Relaxed structures: Fr2AgGaF6

One point defect at a time was put into Fr2AgGaF6: F vacancy; Fr vacancy; Ag interstitial. The perfect cell has 30 atoms. Its lattice was held, and the atoms relaxed.

Fr2AgGaF6 (Fm-3m), relaxed in r2SCAN:
{"group": "Fm-3m", "cell": {"a": 8.903}, "sites": [["Ag", "4a", 0, 0, 0], ["F", "24e", 0, 0, 0.2848], ["Fr", "8c", 0.25, 0.25, 0.25], ["Ga", "4b", 0, 0, 0.5]]}

Fr2AgGaF6 (Fm-3m), relaxed in PBEsol:
{"group": "Fm-3m", "cell": {"a": 8.856}, "sites": [["Ag", "4a", 0, 0, 0], ["F", "24e", 0, 0, 0.2827], ["Fr", "8c", 0.25, 0.25, 0.25], ["Ga", "4b", 0, 0, 0.5]]}

Fr2AgGaF6 (Fm-3m), relaxed in r2SCAN+D3(BJ)-ATM:
{"group": "Fm-3m", "cell": {"a": 8.87}, "sites": [["Ag", "4a", 0, 0, 0], ["F", "24e", 0, 0, 0.2843], ["Fr", "8c", 0.25, 0.25, 0.25], ["Ga", "4b", 0, 0, 0.5]]}

A neutral F vacancy in Fr2AgGaF6 (Fm-3m), 30-atom cell, spin-polarized, relaxed in r2SCAN:
{"group": "Fmm2", "cell": {"a": 8.903, "b": 26.708, "c": 8.903}, "sites": [["Ag", "4a", 0, 0, 0.2612], ["Ag", "8c", 0, 0.1677, 0.8348], ["F", "4a", 0, 0, 0.6165], ["F", "8c", 0, 0.0707, 0.8479], ["F", "8c", 0, 0.0976, 0.3341], ["F", "8c", 0, 0.1676, 0.1169], ["F", "8c", 0, 0.1685, 0.5493], ["F", "8c", 0, 0.2393, 0.3322], ["F", "8d", 0.2042, 0, 0.8566], ["F", "16e", 0.2162, 0.168, 0.3335], ["Fr", "8b", 0.25, 0.25, 0.0831], ["Fr", "16e", 0.244, 0.0854, 0.5849], ["Ga", "4a", 0, 0, 0.8225], ["Ga", "8c", 0, 0.1679, 0.3328]]}

A neutral F vacancy in Fr2AgGaF6 (Fm-3m), 30-atom cell, spin-polarized, relaxed in PBEsol (doubtful):
{"group": "Fmm2", "cell": {"a": 8.856, "b": 26.567, "c": 8.856}, "sites": [["Ag", "4a", 0, 0, 0.262], ["Ag", "8c", 0, 0.1676, 0.8341], ["F", "4a", 0, 0, 0.6171], ["F", "8c", 0, 0.0714, 0.852], ["F", "8c", 0, 0.0956, 0.3328], ["F", "8c", 0, 0.1669, 0.1145], ["F", "8c", 0, 0.1676, 0.5507], ["F", "8c", 0, 0.2394, 0.3319], ["F", "8d", 0.2095, 0, 0.8544], ["F", "16e", 0.2181, 0.1672, 0.3332], ["Fr", "8b", 0.25, 0.25, 0.0827], ["Fr", "16e", 0.2433, 0.0851, 0.5854], ["Ga", "4a", 0, 0, 0.8253], ["Ga", "8c", 0, 0.1672, 0.3321]]}

A neutral F vacancy in Fr2AgGaF6 (Fm-3m), 30-atom cell, spin-polarized, relaxed in r2SCAN+D3(BJ)-ATM:
{"group": "Fmm2", "cell": {"a": 8.87, "b": 26.609, "c": 8.87}, "sites": [["Ag", "4a", 0, 0, 0.2614], ["Ag", "8c", 0, 0.1676, 0.8347], ["F", "4a", 0, 0, 0.6172], ["F", "8c", 0, 0.0708, 0.8493], ["F", "8c", 0, 0.097, 0.3339], ["F", "8c", 0, 0.1673, 0.1162], ["F", "8c", 0, 0.1683, 0.5494], ["F", "8c", 0, 0.2393, 0.332], ["F", "8d", 0.2062, 0, 0.8551], ["F", "16e", 0.2166, 0.1678, 0.3334], ["Fr", "8b", 0.25, 0.25, 0.0829], ["Fr", "16e", 0.2433, 0.0852, 0.5853], ["Ga", "4a", 0, 0, 0.8243], ["Ga", "8c", 0, 0.1677, 0.3325]]}

A neutral Fr vacancy in Fr2AgGaF6 (Fm-3m), 30-atom cell, spin-polarized, relaxed in r2SCAN:
{"group": "I-4m2", "cell": {"a": 6.295, "c": 26.708}, "sites": [["Ag", "2a", 0, 0, 0], ["Ag", "4e", 0, 0, 0.3257], ["F", "4e", 0, 0, 0.0944], ["F", "4e", 0, 0, 0.2398], ["F", "4e", 0, 0, 0.4282], ["F", "8g", 0.2166, 0.2166, 0.5], ["F", "16j", 0.2137, 0.2186, 0.1664], ["Fr", "2c", 0, 0.5, 0.25], ["Fr", "4f", 0, 0.5, 0.0842], ["Fr", "4f", 0, 0.5, 0.5867], ["Ga", "2b", 0, 0, 0.5], ["Ga", "4e", 0, 0, 0.1683]]}

A neutral Fr vacancy in Fr2AgGaF6 (Fm-3m), 30-atom cell, spin-polarized, relaxed in PBEsol:
{"group": "I-4m2", "cell": {"a": 6.262, "c": 26.567}, "sites": [["Ag", "2a", 0, 0, 0], ["Ag", "4e", 0, 0, 0.3259], ["F", "4e", 0, 0, 0.0931], ["F", "4e", 0, 0, 0.24], ["F", "4e", 0, 0, 0.4277], ["F", "8g", 0.2189, 0.2189, 0.5], ["F", "16j", 0.2154, 0.2209, 0.1659], ["Fr", "2c", 0, 0.5, 0.25], ["Fr", "4f", 0, 0.5, 0.0842], ["Fr", "4f", 0, 0.5, 0.5863], ["Ga", "2b", 0, 0, 0.5], ["Ga", "4e", 0, 0, 0.168]]}

A neutral Fr vacancy in Fr2AgGaF6 (Fm-3m), 30-atom cell, spin-polarized, relaxed in r2SCAN+D3(BJ)-ATM:
{"group": "I-4m2", "cell": {"a": 6.272, "c": 26.609}, "sites": [["Ag", "2a", 0, 0, 0], ["Ag", "4e", 0, 0, 0.3261], ["F", "4e", 0, 0, 0.0949], ["F", "4e", 0, 0, 0.2401], ["F", "4e", 0, 0, 0.4278], ["F", "8g", 0.2172, 0.2172, 0.5], ["F", "16j", 0.2149, 0.2192, 0.1668], ["Fr", "2c", 0, 0.5, 0.25], ["Fr", "4f", 0, 0.5, 0.0843], ["Fr", "4f", 0, 0.5, 0.5868], ["Ga", "2b", 0, 0, 0.5], ["Ga", "4e", 0, 0, 0.1686]]}

A neutral Ag interstitial in Fr2AgGaF6 (Fm-3m), 30-atom cell, relaxed in r2SCAN:
{"group": "C2/m", "cell": {"a": 8.903, "b": 8.903, "c": 14.076, "beta": 108.43}, "sites": [["Ag", "2b", 0, 0.5, 0], ["Ag", "2d", 0, 0.5, 0.5], ["Ag", "4i", 0.1764, 0, 0.3276], ["F", "4g", 0, 0.2147, 0], ["F", "4i", 0.0507, 0.5, 0.6824], ["F", "4i", 0.0719, 0, 0.1425], ["F", "4i", 0.0928, 0.5, 0.1764], ["F", "4i", 0.122, 0, 0.6798], ["F", "4i", 0.2145, 0, 0.9998], ["F", "4i", 0.2332, 0.5, 0.4618], ["F", "8j", 0.1663, 0.2864, 0.3263], ["Fr", "4h", 0, 0.193, 0.5], ["Fr", "8j", 0.1677, 0.25, 0.84], ["Ga", "2a", 0, 0, 0], ["Ga", "4i", 0.1624, 0.5, 0.3172]]}

A neutral Ag interstitial in Fr2AgGaF6 (Fm-3m), 30-atom cell, relaxed in PBEsol:
{"group": "C2/m", "cell": {"a": 8.856, "b": 8.856, "c": 14.002, "beta": 108.43}, "sites": [["Ag", "2b", 0, 0.5, 0], ["Ag", "2d", 0, 0.5, 0.5], ["Ag", "4i", 0.1764, 0, 0.3285], ["F", "4g", 0, 0.2164, 0], ["F", "4i", 0.0531, 0.5, 0.6828], ["F", "4i", 0.0725, 0, 0.1438], ["F", "4i", 0.0919, 0.5, 0.1752], ["F", "4i", 0.1192, 0, 0.6793], ["F", "4i", 0.2163, 0, 0.9998], ["F", "4i", 0.2348, 0.5, 0.4639], ["F", "8j", 0.1666, 0.2843, 0.3267], ["Fr", "4h", 0, 0.1931, 0.5], ["Fr", "8j", 0.1677, 0.2499, 0.84], ["Ga", "2a", 0, 0, 0], ["Ga", "4i", 0.1625, 0.5, 0.3174]]}

A neutral Ag interstitial in Fr2AgGaF6 (Fm-3m), 30-atom cell, relaxed in r2SCAN+D3(BJ)-ATM:
{"group": "C2/m", "cell": {"a": 8.87, "b": 8.87, "c": 14.024, "beta": 108.43}, "sites": [["Ag", "2b", 0, 0.5, 0], ["Ag", "2d", 0, 0.5, 0.5], ["Ag", "4i", 0.1763, 0, 0.3277], ["F", "4g", 0, 0.215, 0], ["F", "4i", 0.0513, 0.5, 0.6826], ["F", "4i", 0.072, 0, 0.1428], ["F", "4i", 0.0927, 0.5, 0.176], ["F", "4i", 0.1213, 0, 0.6801], ["F", "4i", 0.2149, 0, 0.9999], ["F", "4i", 0.2337, 0.5, 0.462], ["F", "8j", 0.1662, 0.2857, 0.3264], ["Fr", "4h", 0, 0.1932, 0.5], ["Fr", "8j", 0.1676, 0.25, 0.8399], ["Ga", "2a", 0, 0, 0], ["Ga", "4i", 0.1625, 0.5, 0.3171]]}
